Relaxed structures: Pmmn TaNi3(001) on R-3m Sb(0001)

3 cells of TaNi3(001) on 4 of Sb(0001), with [100] along [1-210]; the film is strained by +3.1% and −0.9% in the plane and −0.7% along its normal. The learned potential PET-MAD placed the film on the substrate, for up to three pairs of terminations. DFT then relaxed up to 6 Å on each side of the interface, with the rest of the substrate held and the rest of the film rigid, and the same atoms of each slab alone.

The interface (54 Ni, 32 Sb and 18 Ta atoms), relaxed in r2SCAN+rVV10:
104
Lattice="4.3296 0 0 0 14.9984 0 0 0 40.32" pbc="T T F"
Sb 0.001 0.005 6.78
Sb 2.166 3.755 6.78
Sb 0.001 7.504 6.78
Sb 2.166 11.254 6.78
Sb 2.168 1.255 8.282
Sb 0.003 5.004 8.282
Sb 2.168 8.754 8.282
Sb 0.003 12.503 8.282
Sb 0.005 2.503 10.601
Sb 2.17 6.253 10.601
Sb 0.005 10.002 10.601
Sb 2.17 13.752 10.601
Sb 0 0 12.091
Sb 2.165 3.75 12.091
Sb 0 7.499 12.091
Sb 2.165 11.249 12.091
Sb 2.165 1.25 14.353
Sb 0 5 14.353
Sb 2.165 8.749 14.353
Sb 0 12.499 14.353
Sb 0.002 2.514 15.879
Sb 2.169 6.273 15.871
Sb 2.159 13.765 15.851
Sb 0 10.081 15.992
Sb 2.142 11.217 17.845
Sb 4.327 7.616 17.945
Sb 2.512 3.556 19.407
Sb 2.173 8.818 19.462
Sb 2.705 13.94 19.55
Sb 0.237 1.306 20.149
Sb 0.081 5.664 20.13
Sb 0.086 11.626 20.2
Ni 2.1 5.023 21.613
Ni 2.06 0.023 21.746
Ni 2.102 2.514 21.7
Ni 2.095 7.556 21.715
Ni 2.091 10.007 21.729
Ni 2.051 12.533 21.719
Ni 4.247 6.295 22.477
Ta 4.239 13.77 22.541
Ni 4.266 1.267 22.561
Ta 4.267 3.749 22.565
Ta 4.247 8.773 22.591
Ni 4.236 11.245 22.578
Ta 2.09 6.268 23.901
Ta 2.081 11.268 23.948
Ta 2.098 1.274 23.96
Ni 2.098 3.777 23.971
Ni 2.082 8.764 24.015
Ni 2.083 13.77 24.004
Ni 4.255 0.017 24.745
Ni 4.26 2.529 24.745
Ni 4.255 5.02 24.72
Ni 4.252 7.508 24.727
Ni 4.248 12.525 24.745
Ni 4.25 10.009 24.754
Ni 2.089 5.013 26.147
Ni 2.089 0.006 26.17
Ni 2.09 2.538 26.162
Ni 2.088 7.524 26.154
Ni 2.087 10.005 26.17
Ni 2.087 12.532 26.167
Ni 4.253 1.27 26.889
Ni 4.253 6.27 26.889
Ni 4.253 11.269 26.889
Ta 4.253 3.77 27.01
Ta 4.253 8.769 27.01
Ta 4.253 13.769 27.01
Ta 2.088 1.27 28.357
Ta 2.088 6.27 28.357
Ta 2.088 11.269 28.357
Ni 2.088 3.77 28.478
Ni 2.088 8.77 28.478
Ni 2.088 13.769 28.478
Ni 4.253 0.025 29.193
Ni 4.255 2.516 29.193
Ni 4.253 5.025 29.193
Ni 4.255 7.515 29.193
Ni 4.253 10.024 29.193
Ni 4.255 12.515 29.193
Ni 2.089 0.023 30.625
Ni 2.088 2.516 30.625
Ni 2.089 5.022 30.625
Ni 2.088 7.516 30.625
Ni 2.089 10.022 30.625
Ni 2.088 12.515 30.625
Ni 4.254 1.271 31.311
Ni 4.254 6.27 31.311
Ni 4.254 11.27 31.311
Ta 4.252 3.771 31.466
Ta 4.252 8.771 31.466
Ta 4.252 13.77 31.466
Ta 2.089 1.27 32.794
Ta 2.089 6.269 32.794
Ta 2.089 11.269 32.794
Ni 2.088 3.768 32.937
Ni 2.088 8.767 32.937
Ni 2.088 13.767 32.937
Ni 4.254 0.004 33.574
Ni 4.252 2.535 33.574
Ni 4.254 5.004 33.574
Ni 4.252 7.534 33.574
Ni 4.254 10.003 33.574
Ni 4.252 12.534 33.574

The strained slab of Pmmn TaNi3(001) alone (54 Ni and 18 Ta atoms), relaxed in r2SCAN+rVV10:
72
Lattice="4.3296 0 0 0 14.9984 0 0 0 25.6" pbc="T T F"
Ni 2.08 0.041 6.897
Ni 2.081 2.523 6.897
Ni 2.08 5.04 6.897
Ni 2.08 7.522 6.897
Ni 2.08 10.04 6.897
Ni 2.08 12.522 6.897
Ni 4.246 1.282 7.513
Ni 4.245 6.281 7.513
Ni 4.245 11.281 7.513
Ta 4.246 3.782 7.716
Ta 4.245 8.781 7.716
Ta 4.245 13.781 7.716
Ta 2.081 1.282 9.007
Ta 2.08 6.282 9.007
Ta 2.08 11.281 9.007
Ni 2.081 3.782 9.167
Ni 2.08 8.781 9.167
Ni 2.08 13.781 9.167
Ni 4.245 0.036 9.86
Ni 4.245 2.528 9.86
Ni 4.245 5.035 9.86
Ni 4.245 7.528 9.86
Ni 4.245 10.035 9.86
Ni 4.245 12.527 9.86
Ni 2.08 0.027 11.284
Ni 2.08 2.537 11.284
Ni 2.08 5.026 11.284
Ni 2.08 7.537 11.284
Ni 2.08 10.026 11.284
Ni 2.08 12.536 11.284
Ni 4.244 1.282 12.005
Ni 4.244 6.282 12.005
Ni 4.244 11.281 12.005
Ta 4.245 3.782 12.126
Ta 4.245 8.781 12.126
Ta 4.245 13.781 12.126
Ta 2.08 1.282 13.474
Ta 2.08 6.282 13.474
Ta 2.08 11.281 13.474
Ni 2.08 3.782 13.595
Ni 2.08 8.782 13.595
Ni 2.08 13.781 13.595
Ni 4.244 0.037 14.309
Ni 4.246 2.528 14.309
Ni 4.244 5.037 14.309
Ni 4.246 7.527 14.309
Ni 4.244 10.036 14.309
Ni 4.246 12.527 14.309
Ni 2.081 0.035 15.742
Ni 2.08 2.528 15.741
Ni 2.081 5.034 15.742
Ni 2.08 7.528 15.741
Ni 2.081 10.034 15.742
Ni 2.08 12.527 15.741
Ni 4.246 1.283 16.427
Ni 4.246 6.282 16.427
Ni 4.246 11.282 16.427
Ta 4.244 3.783 16.582
Ta 4.244 8.783 16.582
Ta 4.244 13.782 16.582
Ta 2.081 1.282 17.911
Ta 2.081 6.281 17.911
Ta 2.081 11.281 17.911
Ni 2.08 3.78 18.053
Ni 2.08 8.779 18.053
Ni 2.08 13.779 18.053
Ni 4.245 0.017 18.691
Ni 4.244 2.547 18.69
Ni 4.245 5.016 18.691
Ni 4.244 7.546 18.69
Ni 4.245 10.015 18.691
Ni 4.244 12.546 18.69
